Relaxed structures: amorphous Ge33Te40Se27

A learned potential made each cell by melting and quenching, and DFT then relaxed it at 0 K.

A cell of the glass, with its volume free (33 Ge, 27 Se and 40 Te atoms), relaxed in r2SCAN+rVV10:
100
Lattice="14.8025 0 0 0 14.8025 0 0 0 14.8025" pbc="T T T"
Ge 11.62 0.503 0.038
Ge 1.61 4.296 0.086
Ge 5.251 10.822 0.057
Se 4.511 0.85 0.342
Ge 2.361 7.472 0.334
Ge 6.256 4.268 0.438
Se 8.211 13.776 0.408
Te 9.132 4.333 0.481
Se 9.836 8.52 0.557
Te 6.515 7.003 0.786
Ge 12.202 8.575 0.925
Te 0.326 2.257 1.035
Ge 3.019 11.184 1.128
Te 3.523 5.39 1.5
Ge 6.397 0.018 1.566
Te 12.541 6.163 1.869
Ge 9.925 6.47 1.888
Se 1.997 9.198 1.971
Te 7.01 10.979 1.96
Te 11.196 1.723 2.321
Ge 12.198 12.15 2.341
Se 7.13 1.976 2.621
Se 12.82 9.902 2.79
Te 14.32 13.599 2.88
Ge 5.785 12.984 3.096
Te 3.205 12.779 3.193
Se 3.365 2.728 3.42
Se 10.385 12.662 3.829
Te 0.699 5.398 4.14
Te 8.931 6.797 4.221
Ge 11.079 0.099 4.289
Ge 5.426 1.716 4.452
Ge 11.123 5.432 4.939
Ge 2.923 4.371 5.061
Se 4.303 9.696 5.119
Te 4.845 6.117 5.342
Te 7.041 13.27 5.365
Te 13.492 14.342 5.405
Se 12.501 7.49 5.533
Te 6.558 3.98 5.634
Te 6.775 9.372 5.712
Se 9.774 1.329 5.796
Ge 11.811 2.839 6.092
Te 1.253 1.172 6.344
Ge 14.506 6.407 6.295
Se 9.797 9.563 6.805
Se 1.55 11.789 6.836
Se 13.042 10.637 6.938
Ge 3.797 11.055 7.007
Te 4.874 13.474 7.028
Se 1.318 7.953 7.105
Te 10.176 4.633 7.383
Te 2.869 3.202 7.493
Se 14.112 4.642 7.793
Ge 11.899 8.575 7.808
Ge 0.319 10.021 7.823
Se 9.779 13.388 7.817
Te 5.737 2.751 8.133
Ge 6.428 9.179 8.278
Te 12.547 1.46 8.422
Ge 9.517 11.111 8.549
Ge 12.478 13.464 8.52
Se 7.46 7.085 8.68
Ge 0.419 1.362 9
Ge 12.2 5.711 8.994
Te 4.024 9.503 9.121
Se 7.342 11.067 9.421
Te 8.594 1.922 9.698
Te 2.864 13.348 9.888
Ge 9.085 14.187 10.074
Te 0.135 13.661 10.284
Te 0.515 10.024 10.431
Te 0.067 7.247 10.598
Te 11.143 10.88 10.677
Te 12.043 3.58 10.791
Ge 6.688 6.642 10.864
Te 6.085 1.484 11.058
Te 10.505 8.179 11.062
Te 11.628 14.224 11.208
Se 4.7 5.499 11.346
Se 8.247 4.888 11.466
Te 0.268 3.742 11.576
Te 3.071 0.658 11.695
Se 6.89 8.745 11.993
Ge 12.809 7.578 12.164
Ge 9.563 12.779 12.291
Ge 6.169 3.909 12.504
Se 2.612 3.648 12.84
Se 5.391 12.364 13.035
Se 3.19 8.328 13.086
Te 11.913 5.312 13.153
Ge 9.264 6.408 13.406
Te 13.589 1.834 13.526
Te 9.156 0.81 13.682
Ge 3.707 13.917 13.717
Se 13.421 9.266 13.787
Ge 5.421 8.574 13.858
Te 1.546 12.569 14.287
Se 0.367 6.317 14.496
Te 11.877 12.614 14.623

A cell of the glass, with its volume free (33 Ge, 27 Se and 40 Te atoms), relaxed in r2SCAN+rVV10:
100
Lattice="14.7951 0 0 0 14.7951 0 0 0 14.7951" pbc="T T T"
Te 12.082 1.559 0.128
Ge 4.547 7.336 0.076
Se 14.382 7.003 0.337
Te 7.143 7.361 0.383
Se 4.089 4.979 0.503
Ge 5.612 1.411 0.755
Se 0.87 3.262 0.815
Te 11.619 9.285 0.829
Ge 9.469 10.757 0.901
Ge 14.096 0.158 1.035
Se 5.464 11.04 1.193
Se 7.361 14.54 1.208
Te 2.801 8.525 1.58
Ge 7.397 9.648 1.58
Se 13.322 12.771 1.584
Te 3.093 14.296 1.85
Te 7.41 3.133 1.923
Ge 0.064 5.188 1.969
Te 12.33 5.293 2.32
Ge 5.295 4.476 2.515
Se 9.574 12.424 2.615
Se 14.635 0.907 3.242
Te 2.012 12.164 3.251
Se 3.626 3.036 3.63
Se 5.97 6.478 3.609
Ge 14.465 13.353 3.629
Te 11.852 9.194 3.659
Se 7.738 9.244 3.92
Te 11.213 3.374 3.992
Te 1.623 5.748 4.021
Te 9.265 5.28 4.12
Ge 9.741 10.584 4.108
Ge 6.624 1.061 4.318
Te 0.258 7.963 4.872
Te 6.242 12.194 4.905
Te 9.104 0.195 5.133
Te 12.817 12.624 5.496
Ge 6.166 5.629 5.842
Ge 3.106 9.422 5.901
Ge 3.992 3.412 5.985
Te 4.859 14.295 5.967
Te 6.573 3.041 6.385
Se 9.833 11.044 6.397
Ge 8.311 12.922 6.506
Se 3.903 5.713 6.628
Ge 9.711 5.922 6.621
Te 13.756 2.043 6.664
Te 5.93 9.997 6.736
Se 2.13 11.59 6.712
Te 13.678 6.269 6.871
Se 7.565 6.841 7.32
Te 11.444 7.738 7.432
Ge 13.066 14.458 7.357
Te 2.612 2.232 7.802
Te 10.064 3.69 7.898
Se 2.851 8.342 8.164
Ge 12.706 3.836 8.433
Ge 1.711 10.313 8.617
Te 10.709 14.493 8.585
Se 14.186 9.771 8.847
Te 5.574 11.389 9.016
Ge 7.816 12.815 9.013
Se 14.706 13.802 8.95
Te 6.441 0.521 9.441
Ge 4.649 2.529 9.531
Se 1.442 5.457 9.59
Se 9.374 11.079 9.837
Ge 13.627 11.859 9.827
Te 5.142 5.224 10.145
Ge 11.247 12.479 10.173
Te 12.113 2.503 10.738
Te 8.444 7.322 10.731
Ge 10.341 5.241 10.955
Te 2.543 11.296 10.955
Se 8.503 3.562 11.15
Ge 2.861 4.503 11.259
Te 13.172 6.735 11.331
Ge 1.014 7.004 11.406
Se 3.182 2.161 11.451
Te 14.653 2.217 11.755
Ge 6.776 0.301 12.02
Ge 7.06 5.371 12.151
Te 12.05 9.299 12.166
Ge 2.286 9.062 12.308
Te 14.499 12.152 12.269
Se 9.069 0.121 12.402
Se 4.503 8.194 12.637
Te 11.694 12.481 12.805
Se 5.29 13.393 12.843
Ge 9.579 8.271 13.035
Se 1.821 5.52 13.131
Se 6.268 2.319 13.248
Ge 8.841 2.406 13.406
Te 8.546 11.489 13.417
Ge 12.989 5.58 13.774
Te 10.373 5.698 13.834
Ge 13.86 3.231 14.016
Te 1.536 14.603 14.398
Te 1.567 10.212 14.554
Ge 6.627 12.699 14.709

A cell of the glass, with its volume free (33 Ge, 27 Se and 40 Te atoms), relaxed in r2SCAN+rVV10:
100
Lattice="14.7333 0 0 0 14.7333 0 0 0 14.7333" pbc="T T T"
Te 9.433 4.656 0.215
Te 4.731 10.52 0.326
Te 12.507 13.046 0.6
Ge 2.349 1.848 0.663
Ge 4.458 13.599 0.761
Se 4.779 1.654 0.915
Ge 7.007 5.184 1.091
Te 1.935 10.008 1.324
Ge 11.366 0.422 1.6
Te 10.12 8.533 1.896
Te 6.817 7.622 1.98
Te 8.856 0.795 2.13
Te 12.951 8.979 2.256
Te 13.696 4.779 2.494
Se 6.322 3.72 2.809
Se 1.822 1.948 3.011
Te 2.931 6.066 2.97
Se 7.405 11.248 3.426
Se 11.094 12.089 3.399
Ge 1.214 4.187 3.579
Te 12.766 1.191 3.778
Te 10 4.737 3.98
Se 3.633 11.566 4.049
Ge 13.399 6.909 4.121
Te 1.239 7.883 4.227
Te 14.728 12.226 4.314
Ge 6.964 6.786 4.524
Ge 8.497 14.714 4.566
Ge 9.128 12.302 4.69
Ge 12.484 13.448 4.83
Te 5.927 0.063 4.89
Ge 7.426 4.329 4.888
Ge 5.736 12.173 4.864
Ge 2.399 13.539 5.133
Ge 11.022 2.679 5.274
Te 3.945 3.029 5.635
Te 4.784 7.634 5.74
Se 8.498 8.278 5.673
Te 11.954 9.461 6.101
Te 1.251 3.712 6.228
Ge 14.554 10.221 6.173
Se 9.238 1.45 6.279
Ge 10.682 5.97 6.443
Te 12.507 3.856 6.973
Te 9.782 11.161 6.968
Ge 6.625 8.89 7.061
Ge 1.903 6.341 7.28
Te 6.358 11.5 7.342
Se 2.533 12.349 7.3
Te 14.169 0.631 7.406
Te 11.939 13.712 7.363
Se 8.751 4.889 7.63
Se 14.139 6.803 7.677
Ge 4.459 0.49 7.867
Te 5.548 3.014 7.933
Ge 1.247 13.873 8.543
Te 13.452 10.868 8.687
Se 2.37 8.956 8.92
Ge 0.003 8.542 9.134
Se 2.39 1.092 9.209
Te 6.267 7.957 9.511
Te 2.803 5.08 9.62
Te 10.385 8.228 9.622
Ge 9.496 5.736 9.664
Se 5.839 14.191 9.822
Ge 6.221 1.827 10.451
Se 11.573 4.929 10.493
Te 0.309 12.4 10.522
Ge 2.309 7.312 10.692
Ge 8.271 8.935 10.905
Se 4.466 11.181 10.921
Te 8.118 11.579 10.909
Te 10.711 2.627 11.092
Se 7.687 5.234 11.17
Se 0.01 7.657 11.346
Ge 3.946 13.63 11.484
Te 14.525 0.929 11.692
Se 10.962 13.959 11.711
Se 4.126 2.186 11.755
Te 14.417 3.502 12.576
Ge 8.858 3.705 12.579
Se 3.692 7.767 12.575
Ge 10.053 11.989 12.714
Ge 3.502 10.136 12.757
Te 11.97 10.249 12.878
Se 7.581 1.714 13.005
Se 8.202 8.305 13.231
Ge 12.605 0.03 13.317
Se 5.745 13.828 13.306
Ge 6.772 11.588 13.399
Ge 5.448 2.682 13.607
Te 1.179 11.05 13.579
Te 12.116 6.308 13.941
Se 5.487 5.034 13.981
Ge 10.479 8.379 14.002
Te 1.926 4.096 14.114
Se 11.78 1.93 14.555
Te 14.112 8.051 14.598
Te 1.892 14.149 14.581
Se 8.792 12.226 14.673

A cell of the glass, with its volume free (33 Ge, 27 Se and 40 Te atoms), relaxed in r2SCAN+rVV10:
100
Lattice="14.8274 0 0 0 14.8274 0 0 0 14.8274" pbc="T T T"
Ge 7.605 14.164 0.432
Te 5.838 3.931 0.535
Te 6.596 7.858 0.51
Te 9.198 1.645 0.596
Se 1.527 13.627 0.612
Se 12.303 14.069 0.629
Ge 10.045 6.606 1.138
Te 8.992 8.972 1.277
Se 0.099 1.574 1.424
Te 13.723 10.312 1.516
Se 8.636 12.307 1.528
Te 5.32 14.76 1.509
Ge 1.459 10.067 1.791
Se 12.288 6.525 1.884
Te 2.229 7.594 1.924
Ge 6.72 5.784 2.103
Ge 13.094 0.472 2.534
Se 3.143 3.845 2.508
Se 8.947 5.16 2.653
Ge 1.287 13.38 2.978
Ge 1.384 2.365 3.268
Ge 9.381 0.534 3.432
Se 2.148 11.29 3.721
Te 11.031 10.132 3.758
Se 13.862 13.477 3.841
Te 11.515 2.052 3.854
Ge 11.909 7.696 3.933
Ge 8.099 12.065 3.912
Se 14.501 3.583 4.306
Te 2.546 0.355 4.43
Se 5.817 12.637 4.45
Ge 3.656 4.834 4.648
Te 5.95 5.986 4.58
Se 14.122 8.002 4.733
Te 7.472 1.913 4.806
Se 2.031 6.505 5.161
Te 8.297 9.726 5.186
Te 9.932 13.399 5.234
Te 10.735 6.296 5.835
Ge 0.883 4.609 6.054
Te 3.925 9.225 6.147
Te 13.247 10.453 6.111
Ge 6.006 10.85 6.113
Ge 7.43 14.419 6.416
Te 3.016 3.232 6.617
Ge 9.055 2.84 6.909
Ge 13.162 7.203 7.075
Se 4.979 0.55 7.343
Se 2.503 12.712 7.442
Se 14.087 4.949 7.662
Te 11.863 12.477 7.785
Te 0.249 0.98 7.878
Te 9.908 8.359 7.891
Te 6.723 3.945 8.025
Ge 2.533 10.394 8.032
Te 6.246 7.834 8.203
Te 0.093 9.433 8.196
Se 6.411 11.897 8.286
Ge 4.54 13.335 8.476
Te 8.91 0.632 8.564
Te 12.608 1.573 8.825
Se 2.168 6.45 8.973
Ge 6.369 1.501 9.253
Ge 4.119 7.625 9.738
Te 10.514 4.343 9.802
Te 11.487 6.964 9.783
Te 13.691 12.309 9.899
Te 9.508 10.582 10.005
Ge 1.783 0.853 10.16
Ge 7.993 4.72 10.259
Te 3.485 10.054 10.419
Ge 7.224 7.107 10.534
Se 14.357 4.226 10.721
Ge 12.101 10.017 10.806
Se 3.928 13.881 10.774
Ge 12.869 14.721 10.807
Te 3.33 2.954 10.878
Ge 1.803 5.064 10.887
Se 5.121 6.527 11.601
Te 7.272 2.744 11.824
Te 8.373 8.953 12
Se 10.806 14.528 12.048
Se 0.064 0.638 12.111
Ge 14.405 2.992 12.756
Te 13.874 7.397 12.771
Se 0.827 11.047 12.794
Ge 5.216 13.413 12.811
Se 7.619 13.536 12.942
Ge 1.416 6.265 13.032
Se 11.75 10.569 13.138
Te 9.729 5.711 13.539
Se 12.217 3.035 13.735
Ge 13.887 9.804 13.819
Te 4.418 0.849 13.916
Ge 11.348 0.861 14.04
Ge 8.088 3.757 14.042
Te 4.681 11.167 14.032
Te 3.331 7.591 14.222
Te 1.105 4.141 14.515
Ge 2.188 11.451 14.719

A cell of the glass, with its volume free (33 Ge, 27 Se and 40 Te atoms), relaxed in r2SCAN+rVV10:
100
Lattice="14.7667 0 0 0 14.7667 0 0 0 14.7667" pbc="T T T"
Se 7.624 6.513 0.15
Ge 6.26 2.348 0.341
Se 5.718 9.829 0.314
Te 13.737 7.642 0.476
Ge 7.332 13.416 0.571
Ge 9.888 6.933 0.698
Ge 1.062 13.937 0.702
Ge 2.723 4.223 0.755
Te 13.312 13.17 0.991
Se 11.255 4.979 1.13
Te 3.636 6.638 1.103
Ge 4.315 11.525 1.165
Se 9.598 13.851 1.22
Te 3.992 2.071 1.582
Te 0.323 3.55 1.67
Te 11.711 10.207 1.794
Te 7.985 3.03 2.132
Se 5.611 13.256 2.205
Te 2.606 10.076 2.488
Ge 10.146 12.098 2.766
Se 2.134 14.379 2.79
Te 10.147 8.21 2.916
Te 12.277 2.231 3.02
Te 14.582 7.765 3.102
Ge 13.098 14.625 3.179
Ge 0.436 5.268 3.659
Ge 4.042 6.623 3.696
Ge 5.827 3.403 3.781
Se 8.3 11.16 3.928
Se 8.091 0.213 4.082
Te 6.473 6.02 4.333
Ge 0.394 13.903 4.298
Te 0.109 11.33 4.493
Se 11.35 13.52 4.524
Te 4.052 9.086 4.603
Se 2.559 5.098 4.823
Te 13.184 4.526 5.215
Te 9.397 3.536 5.386
Ge 7.855 13.029 5.357
Ge 7.239 1.999 5.541
Se 11.475 9.865 5.681
Ge 12.73 11.885 5.828
Se 5.596 12.727 6.082
Se 1.108 0.321 6.218
Se 0.369 8.117 6.193
Ge 13.432 6.585 6.908
Te 9.114 6.828 6.93
Te 7.629 9.196 7.116
Te 2.202 11.251 7.193
Ge 9.847 10.494 7.332
Se 9.401 12.844 7.335
Te 5.927 4.979 7.712
Se 7.527 1.065 7.769
Te 12.111 1.226 7.829
Se 3.293 2.442 7.764
Te 10.588 3.608 7.841
Ge 0.898 13.41 7.907
Ge 5.922 14.091 8.01
Ge 11.376 7.57 8.244
Te 13.099 12.819 8.28
Ge 1.245 8.1 8.459
Te 0.236 5.553 8.842
Te 3.856 8.187 8.765
Ge 3.961 0.547 9.044
Ge 8.086 5.428 9.26
Se 10.925 9.695 9.319
Ge 4.533 3.664 9.442
Ge 14.46 9.872 9.481
Ge 3.367 10.685 9.492
Te 7.183 12.313 9.597
Te 13.242 2.358 10.099
Se 11.174 6.144 10.177
Te 1.721 14.486 10.164
Se 5.343 1.707 10.665
Se 9.733 0.498 10.797
Ge 13.417 6.203 10.868
Te 7.177 7.421 10.861
Te 3.159 5.234 11.102
Se 1.471 10.742 11.061
Te 5.011 11.736 11.25
Se 13.736 8.479 11.555
Ge 11.865 0.873 11.785
Te 13.218 13.371 11.797
Ge 8.916 13.352 11.979
Te 9.32 4.01 12.263
Ge 1.396 8.566 12.431
Te 11.034 11.812 12.372
Te 3.105 1.166 12.685
Te 13.894 4.547 12.793
Ge 8.64 6.521 12.751
Ge 3.484 3.716 13.18
Se 5.875 3.918 13.326
Se 10.599 7.804 13.377
Ge 11.44 3.951 13.747
Te 7.33 11.346 13.74
Se 6.947 0.432 13.804
Te 0.588 1.175 13.859
Te 2.708 12.467 14.042
Se 11.759 1.601 14.103
Te 0.393 9.955 14.523

A cell of the glass, with its volume free (33 Ge, 27 Se and 40 Te atoms), relaxed in r2SCAN+rVV10:
100
Lattice="14.6556 0 0 0 14.6556 0 0 0 14.6556" pbc="T T T"
Te 1.074 8.091 0.045
Te 2.518 0.604 0.403
Ge 2.32 3.226 0.44
Ge 7.497 11.899 0.426
Se 11.841 9.699 0.782
Se 4.013 6.812 0.944
Se 9.825 12.613 0.89
Te 6.296 5.602 0.981
Ge 13.73 13.287 0.951
Te 7.259 9.321 1.158
Ge 1.446 10.432 1.21
Te 6.369 14.096 1.358
Ge 13.642 8.297 1.586
Te 10.945 1.973 1.953
Te 3.793 10.855 2.145
Ge 0.659 0.136 2.159
Te 13.299 5.861 2.344
Ge 12.646 11.451 2.267
Ge 2.895 4.735 2.435
Te 5.311 3.501 2.532
Se 9.496 6.807 2.58
Ge 9.501 9.245 2.932
Te 14.245 2.357 3.045
Ge 3.565 8.302 2.958
Se 14.517 10.05 3.159
Ge 9.547 13.224 3.276
Ge 11.35 6.395 3.995
Se 1.527 13.49 4.01
Se 7.87 1.683 4.218
Te 7.258 11.889 4.176
Se 11.392 11.911 4.223
Ge 10.193 0.857 4.253
Se 5.434 7.861 4.433
Te 1.573 7.218 4.468
Te 1.883 2.878 4.572
Te 5.115 13.586 4.917
Te 10.807 4.413 5.53
Te 7.874 4.76 5.542
Te 12.179 8.375 5.489
Ge 1.143 0.535 5.723
Te 13.129 0.708 5.738
Te 8.848 9.262 5.667
Te 4.877 4.237 5.81
Ge 7.082 0.254 5.918
Ge 5.799 9.728 6.156
Ge 3.811 6.889 6.257
Ge 14.276 6.984 6.315
Te 2.961 10.162 6.563
Se 8.834 13.424 6.737
Ge 8.015 7.081 6.862
Te 13.653 4.484 7.227
Se 2.663 0.553 7.621
Te 14.187 11.79 7.649
Se 6.014 7.852 7.881
Te 1.682 4.505 8.049
Se 6.628 1.293 8.072
Te 12.643 14.084 8.138
Se 4.84 4.417 8.418
Se 14.558 8.204 8.388
Ge 8.869 0.409 8.454
Se 10.283 2.37 8.539
Ge 7.262 3.871 8.479
Se 9.469 6.341 8.658
Te 11.156 10.431 8.66
Ge 3.347 11.204 8.85
Se 5.668 11.215 9.324
Se 8.744 10.117 9.426
Ge 2.691 13.559 9.427
Ge 1.159 6.539 9.516
Ge 12.453 4.42 9.803
Te 13.708 2.064 10.345
Ge 14.274 11.764 10.276
Ge 9.099 7.962 10.361
Se 9.044 14.429 10.721
Ge 9.43 2.141 10.837
Te 3.283 7.341 10.754
Ge 2.621 9.851 10.823
Te 11.787 12.042 10.929
Se 0.909 13.597 11.031
Te 4.492 14.523 11.136
Se 14.216 5.762 11.208
Se 2.696 3.031 11.254
Te 7.054 3.154 11.254
Se 0.307 9.795 11.386
Te 11.468 8.039 11.482
Ge 5.344 12.087 11.52
Ge 0.477 3.562 11.87
Te 7.181 7.573 12.118
Te 7.759 11.69 12.475
Se 3.849 10.656 12.728
Te 8.841 5.035 12.841
Te 10.867 2.915 12.895
Te 4.038 3.949 13.228
Te 12.548 14.334 13.519
Ge 8.953 9.081 13.577
Te 7.423 0.808 13.918
Te 10.762 6.913 13.961
Se 0.124 3.723 14.196
Se 0.709 12.077 14.348
Ge 10.125 0.584 14.521
